Relaxed structures: Fm-3m Pd(110) on Pnma LaRhO3(100)

4 cells of Pd(110) on 1 of LaRhO3(100), with [1-10] along [001]; the film is strained by +1.1% and +0.0% in the plane and −0.4% along its normal. The learned potential PET-MAD placed the film on the substrate, for up to three pairs of terminations. DFT then relaxed up to 6 Å on each side of the interface, with the rest of the substrate held and the rest of the film rigid, and the same atoms of each slab alone.

The interface (La16O48Pd36Rh16), relaxed in r2SCAN+rVV10:
116
Lattice="5.5137 0 0 0 7.8813 0 0 0 48" pbc="T T F"
O 4.577 0.152 6.792
O 4.574 3.784 6.794
La 5.465 5.908 7.434
O 2.372 1.965 7.605
Rh 2.915 0.082 7.842
Rh 2.913 3.846 7.843
La 5.485 1.969 7.947
O 3.226 5.907 7.885
O 1.098 4.309 8.878
O 1.102 7.502 8.882
O 3.773 0.321 9.612
O 3.771 3.627 9.615
La 2.617 5.912 10.27
O 0.523 1.97 10.361
Rh 0.001 0.001 10.587
Rh 0.002 3.937 10.587
O 4.974 5.91 10.742
La 2.795 1.972 11.005
O 1.662 4.318 11.778
O 1.657 7.504 11.783
O 4.436 0.39 12.341
O 4.436 3.55 12.341
La 0.083 5.911 13.14
O 2.22 1.97 13.356
Rh 2.757 0 13.487
Rh 2.757 3.941 13.487
O 3.294 5.911 13.617
La 5.431 1.97 13.834
O 1.078 4.331 14.633
O 1.078 7.491 14.633
O 3.834 0.39 15.201
O 3.834 3.55 15.201
La 2.674 5.911 16
O 0.537 1.97 16.216
Rh 0 0 16.347
Rh 0 3.941 16.347
O 4.977 5.911 16.478
La 2.84 1.97 16.694
O 1.679 4.331 17.493
O 1.679 7.491 17.493
O 4.436 0.39 18.062
O 4.436 3.55 18.062
La 0.083 5.911 18.86
O 2.22 1.97 19.077
Rh 2.757 0 19.208
Rh 2.757 3.941 19.208
O 3.294 5.911 19.338
La 5.431 1.97 19.555
O 1.078 4.331 20.353
O 1.078 7.491 20.353
O 3.834 0.39 20.922
O 3.834 3.55 20.922
La 2.674 5.911 21.721
O 0.537 1.97 21.937
Rh 0 0 22.068
Rh 0 3.941 22.068
O 4.977 5.911 22.199
La 2.84 1.97 22.415
O 1.679 4.331 23.214
O 1.679 7.491 23.214
O 4.422 0.383 23.767
O 4.422 3.557 23.767
La 0.036 5.91 24.624
O 2.202 1.97 24.78
Rh 2.728 0.014 24.921
Rh 2.728 3.925 24.921
O 3.218 5.91 25.055
La 5.399 1.97 25.295
O 1.038 4.24 25.979
O 1.038 7.58 25.979
O 3.778 0.4 26.667
O 3.778 3.538 26.667
La 2.727 5.909 27.422
O 5.061 5.909 27.563
O 0.451 1.969 27.69
Rh 5.491 3.964 27.817
Rh 5.492 7.855 27.816
La 2.807 1.969 28.148
O 1.723 4.15 28.661
O 1.724 7.669 28.659
Pd 4.582 3.938 30.317
Pd 4.582 7.871 30.317
Pd 1.795 3.978 30.6
Pd 1.795 7.829 30.599
Pd 0.409 1.963 31.725
Pd 3.209 1.963 31.697
Pd 3.221 5.903 31.743
Pd 0.397 5.904 31.784
Pd 4.563 0.005 33.099
Pd 4.563 3.92 33.099
Pd 1.815 0.005 33.154
Pd 1.815 3.92 33.154
Pd 0.43 1.962 34.506
Pd 3.196 1.962 34.498
Pd 0.432 5.903 34.515
Pd 3.197 5.903 34.502
Pd 1.815 3.933 35.88
Pd 4.572 3.933 35.88
Pd 1.815 7.873 35.88
Pd 4.572 7.873 35.88
Pd 0.438 1.963 37.216
Pd 3.194 1.963 37.216
Pd 0.438 5.904 37.216
Pd 3.194 5.904 37.216
Pd 1.822 3.934 38.577
Pd 4.579 3.934 38.577
Pd 1.822 7.875 38.577
Pd 4.579 7.875 38.577
Pd 0.444 1.963 39.984
Pd 3.201 1.963 39.984
Pd 0.444 5.904 39.984
Pd 3.201 5.904 39.984
Pd 1.823 3.932 41.236
Pd 4.58 3.932 41.236
Pd 1.823 7.873 41.236
Pd 4.58 7.873 41.236

The strained slab of Fm-3m Pd(110) alone (Pd36), relaxed in r2SCAN+rVV10:
36
Lattice="5.5137 0 0 0 7.8813 0 0 0 24" pbc="T T F"
Pd 1.8 3.931 6.645
Pd 4.557 3.931 6.645
Pd 1.8 7.871 6.645
Pd 4.557 7.871 6.645
Pd 0.421 1.96 7.875
Pd 3.177 1.96 7.875
Pd 0.421 5.901 7.875
Pd 3.177 5.901 7.875
Pd 1.797 3.931 9.289
Pd 4.554 3.931 9.289
Pd 1.797 7.871 9.289
Pd 4.554 7.871 9.289
Pd 0.417 1.96 10.645
Pd 3.174 1.96 10.645
Pd 0.417 5.901 10.645
Pd 3.174 5.901 10.645
Pd 1.795 3.93 12.007
Pd 4.552 3.93 12.007
Pd 1.795 7.871 12.007
Pd 4.552 7.871 12.007
Pd 0.418 1.961 13.344
Pd 3.175 1.961 13.344
Pd 0.418 5.901 13.344
Pd 3.175 5.901 13.344
Pd 1.802 3.932 14.704
Pd 4.559 3.932 14.704
Pd 1.802 7.873 14.704
Pd 4.559 7.873 14.704
Pd 0.424 1.961 16.111
Pd 3.181 1.961 16.111
Pd 0.424 5.901 16.111
Pd 3.181 5.901 16.111
Pd 1.803 3.93 17.363
Pd 4.56 3.93 17.363
Pd 1.803 7.87 17.363
Pd 4.56 7.87 17.363

The interface (La16O48Pd36Rh16), relaxed in r2SCAN+rVV10:
116
Lattice="5.5137 0 0 0 7.8813 0 0 0 48" pbc="T T F"
O 0.769 3.782 6.799
O 4.546 7.867 6.811
O 2.494 1.834 7.494
La 5.409 5.768 7.621
La 5.453 1.83 7.889
Rh 2.443 3.696 7.945
O 3.092 5.752 7.923
Rh 2.888 7.808 7.882
O 1.068 7.503 8.89
O 1.229 4.506 9.239
O 4.052 3.386 9.299
O 3.78 0.299 9.623
O 0.588 1.946 10.366
La 2.694 5.976 10.398
Rh 0.016 0.002 10.622
Rh 0.024 3.881 10.665
O 5.002 5.882 10.775
La 2.872 2.018 10.982
O 1.665 4.33 11.845
O 1.663 7.54 11.814
O 4.436 0.39 12.375
O 4.436 3.55 12.375
La 0.083 5.911 13.174
O 2.22 1.97 13.39
Rh 2.757 0 13.521
Rh 2.757 3.941 13.521
O 3.294 5.911 13.652
La 5.431 1.97 13.868
O 1.078 4.331 14.667
O 1.078 7.491 14.667
O 3.834 0.39 15.235
O 3.834 3.55 15.235
La 2.674 5.911 16.034
O 0.537 1.97 16.25
Rh 0 0 16.381
Rh 0 3.941 16.381
O 4.977 5.911 16.512
La 2.84 1.97 16.728
O 1.679 4.331 17.527
O 1.679 7.491 17.527
O 4.436 0.39 18.096
O 4.436 3.55 18.096
La 0.083 5.911 18.894
O 2.22 1.97 19.111
Rh 2.757 0 19.242
Rh 2.757 3.941 19.242
O 3.294 5.911 19.372
La 5.431 1.97 19.589
O 1.078 4.331 20.387
O 1.078 7.491 20.387
O 3.834 0.39 20.956
O 3.834 3.55 20.956
La 2.674 5.911 21.755
O 0.537 1.97 21.971
Rh 0 0 22.102
Rh 0 3.941 22.102
O 4.977 5.911 22.233
La 2.84 1.97 22.449
O 1.679 4.331 23.248
O 1.679 7.491 23.248
O 4.44 0.364 23.799
O 4.445 3.549 23.776
La 0.092 5.864 24.722
Rh 2.751 0.009 24.932
O 2.265 1.992 24.888
Rh 2.802 3.961 24.931
O 3.266 5.928 25.093
La 5.452 1.924 25.267
O 1.073 7.597 26.011
O 1.29 4.309 26.293
O 4.004 3.504 26.445
O 3.789 0.386 26.682
La 2.726 5.965 27.499
O 5.089 5.973 27.466
O 0.355 2.03 27.711
Rh 5.47 0.019 27.859
La 2.691 2.036 27.907
Rh 5.432 4.055 27.88
O 1.72 7.743 28.668
O 3.613 4.064 28.881
Pd 1.727 4.188 30.184
Pd 4.629 0.177 30.34
Pd 1.851 0.153 30.584
Pd 4.591 4.147 30.587
Pd 0.513 2.184 31.718
Pd 3.258 2.158 31.713
Pd 0.498 6.068 31.766
Pd 3.262 6.098 31.755
Pd 1.925 0.199 33.141
Pd 4.682 0.197 33.093
Pd 1.933 4.118 33.087
Pd 4.689 4.12 33.18
Pd 0.572 2.153 34.494
Pd 3.325 2.154 34.495
Pd 0.573 6.105 34.501
Pd 3.325 6.105 34.501
Pd 1.962 0.188 35.872
Pd 4.719 0.188 35.872
Pd 1.962 4.129 35.872
Pd 4.719 4.129 35.872
Pd 0.585 2.159 37.208
Pd 3.341 2.159 37.208
Pd 0.585 6.1 37.208
Pd 3.341 6.1 37.208
Pd 1.969 0.19 38.569
Pd 4.726 0.19 38.569
Pd 1.969 4.131 38.569
Pd 4.726 4.131 38.569
Pd 0.591 2.159 39.976
Pd 3.348 2.159 39.976
Pd 0.591 6.1 39.976
Pd 3.348 6.1 39.976
Pd 1.97 0.188 41.227
Pd 4.727 0.188 41.227
Pd 1.97 4.128 41.227
Pd 4.727 4.128 41.227
